Relaxed structures from a DFT study of the aqueous cleavage of the Ge-O bond of GeH(GeH3)2-OH (a cluster model of germanium) by HCl; 3 further explicit waters, its parts already together

They can include metastable forms and fragments. Learned potentials proposed many of the starting structures.

The reactants' complex (1 Cl, 3 Ge, 15 H and 4 O atoms, singlet), relaxed in B3LYP-D4 in a continuum of water:
23
pbc="F F F"
Ge 2.304 0.003 2.42
Ge -0.043 -0.307 1.836
Ge -1.292 1.647 1.071
O 0.074 -1.475 0.313
Cl -2.38 -0.053 -3.277
O -2.165 -1.898 -0.839
O 1.739 -0.563 -1.389
O 0.276 1.368 -2.559
H 2.957 -1.357 2.725
H 3.021 0.674 1.235
H 2.38 0.913 3.658
H -0.836 -1.22 2.79
H -0.361 2.559 0.252
H -2.481 1.202 0.205
H -1.801 2.417 2.304
H -0.823 -1.656 -0.161
H 2.449 -0.135 -0.884
H -2.231 -2.808 -1.169
H -2.248 -1.319 -1.646
H 0.747 -1.135 -0.392
H 0.056 2.021 -1.876
H -0.589 0.939 -2.784
H 1.245 0.181 -1.833

The products' complex (1 Cl, 3 Ge, 15 H and 4 O atoms, singlet), relaxed in B3LYP-D4 in a continuum of water:
23
pbc="F F F"
Ge -0.22 -2.228 -0.057
Ge 1.995 -1.217 0.12
Ge 2.617 0.502 -1.497
O 0.455 0.91 0.988
Cl 3.363 -2.968 -0.479
O -0.93 1.875 -1.166
O -1.848 0.224 2.268
O -3.23 0.907 -0.007
H -0.106 -3.537 -0.863
H -0.779 -2.546 1.344
H -1.178 -1.267 -0.78
H 2.509 -0.991 1.553
H 3.962 0.13 -2.151
H 1.534 0.582 -2.589
H 2.745 1.874 -0.81
H -0.618 1.384 -1.941
H -1.865 -0.743 2.33
H -2.463 1.283 -0.508
H -0.344 1.574 -0.428
H -0.32 0.659 1.556
H -2.427 0.44 1.494
H -3.849 1.644 0.1
H 0.996 1.509 1.522

An intermediate (1 Cl, 3 Ge, 15 H and 4 O atoms, singlet), relaxed in B3LYP-D4 in a continuum of water:
23
pbc="F F F"
Ge 0.406 -1.808 -1.371
Ge 0.927 0.579 -1.309
Ge 0.248 2.26 0.329
O 2.648 -0.097 0.368
Cl -0.671 1.227 -2.968
O -1.67 -0.399 1.676
O -2.872 0.19 -0.763
O 0.923 -1.169 2.16
H 0.226 -2.194 -2.853
H -0.896 -2.112 -0.614
H 1.558 -2.631 -0.767
H 2.17 0.969 -2.129
H 0.69 1.888 1.754
H 0.93 3.584 -0.078
H -1.276 2.457 0.284
H 2.077 -0.482 1.086
H -1.854 0.384 2.216
H 3.066 0.683 0.764
H -2.037 -0.181 0.786
H -2.272 0.516 -1.462
H -3.243 -0.629 -1.126
H 0.923 -2.135 2.088
H 0 -0.896 1.93

An intermediate (1 Cl, 3 Ge, 15 H and 4 O atoms, singlet), relaxed in B3LYP-D4 in a continuum of water:
23
pbc="F F F"
Ge 2.404 -1.151 -1.788
Ge 0.537 -0.224 -0.53
Ge 0.282 -0.756 1.837
O 1.664 1.614 -0.112
Cl -2.748 1.578 1.177
O -3.15 -1.145 -0.259
O -0.087 3.172 1.086
O -0.783 -1.857 -1.163
H 2.311 -2.688 -1.77
H 3.722 -0.709 -1.125
H 2.375 -0.654 -3.246
H -0.461 0.696 -1.238
H -1.036 -1.508 2.085
H 1.458 -1.674 2.235
H 0.342 0.52 2.693
H 2.427 1.487 0.476
H -0.945 2.674 1.095
H -3.028 -0.264 0.182
H -3.795 -0.987 -0.966
H 1.046 2.256 0.359
H -0.273 3.988 0.596
H -0.55 -2.722 -0.787
H -1.713 -1.646 -0.837
